Relaxed surfaces of Sc3Te2Se2 (C2/m)

Miller indices refer to the conventional cell with roughly a = 13.1 Å, b = 3.9 Å, c = 7.0 Å, beta = 99.0°. A slab's termination, or an adsorbate's site, needn't be the most stable one. Unless it was free, the lattice is the bulk crystal's, which may come from another functional.

A (001) slab (6 Sc, 4 Se and 4 Te atoms), relaxed in RPBE:
14
Lattice="3.9776 0 0 -1.9888 6.6328 0 0 0 27.2428" pbc="T T F"
Te 1.989 5.361 7.418
Sc 0 3.712 8.665
Se 1.989 1.861 9.28
Sc 0 0.035 10.039
Se 0 4.916 11.014
Sc 1.989 3.107 11.831
Te 0 1.185 12.732
Te 1.989 4.316 14.511
Sc 0 2.395 15.412
Se 1.989 0.585 16.229
Sc 1.989 5.467 17.204
Se 0 3.64 17.963
Sc 1.989 1.789 18.578
Te 0 0.141 19.825

A (001) slab with N added as an adsorbate (1 N, 12 Sc, 8 Se and 8 Te atoms), relaxed in RPBE with the first 20 atoms held:
29
Lattice="1.9888 6.6328 0 -7.9552 0 0 0 0 27.2428" pbc="T T F"
Te -5.966 5.361 6.168
Te -1.989 5.361 6.168
Sc -3.978 3.712 7.415
Sc 0 3.712 7.415
Se -5.966 1.861 8.03
Se -1.989 1.861 8.03
Sc -3.978 0.035 8.789
Sc 0 0.035 8.789
Se -3.978 4.916 9.764
Se 0 4.916 9.764
Sc -5.966 3.107 10.581
Sc -1.989 3.107 10.581
Te -3.978 1.185 11.482
Te 0 1.185 11.482
Te -5.966 4.316 13.261
Te -1.989 4.316 13.261
Sc -3.978 2.395 14.162
Sc 0 2.395 14.162
Se -5.966 0.585 14.979
Se -1.989 0.585 14.979
Sc -2.047 5.43 15.965
Sc -5.923 5.601 16.072
Se -4.005 3.584 16.705
Se 0.016 3.661 16.677
Sc -6.204 1.607 17.47
Sc -1.731 1.597 17.471
N 0.01 0.361 17.587
Te -3.973 0.072 18.557
Te 0.013 0.866 19.651

A (001) slab (12 Sc, 8 Se and 8 Te atoms), relaxed in RPBE with the first 20 atoms held:
28
Lattice="1.9888 6.6328 0 -7.9552 0 0 0 0 27.2428" pbc="T T F"
Te -5.966 5.361 6.168
Te -1.989 5.361 6.168
Sc -3.978 3.712 7.415
Sc 0 3.712 7.415
Se -5.966 1.861 8.03
Se -1.989 1.861 8.03
Sc -3.978 0.035 8.789
Sc 0 0.035 8.789
Se -3.978 4.916 9.764
Se 0 4.916 9.764
Sc -5.966 3.107 10.581
Sc -1.989 3.107 10.581
Te -3.978 1.185 11.482
Te 0 1.185 11.482
Te -5.966 4.316 13.261
Te -1.989 4.316 13.261
Sc -3.978 2.395 14.162
Sc 0 2.395 14.162
Se -5.966 0.585 14.979
Se -1.989 0.585 14.979
Sc -5.966 5.463 15.951
Sc -1.988 5.464 15.951
Se -3.976 3.636 16.712
Se 0.001 3.636 16.712
Sc -5.965 1.783 17.33
Sc -1.988 1.783 17.33
Te -3.976 0.134 18.576
Te 0.002 0.134 18.576
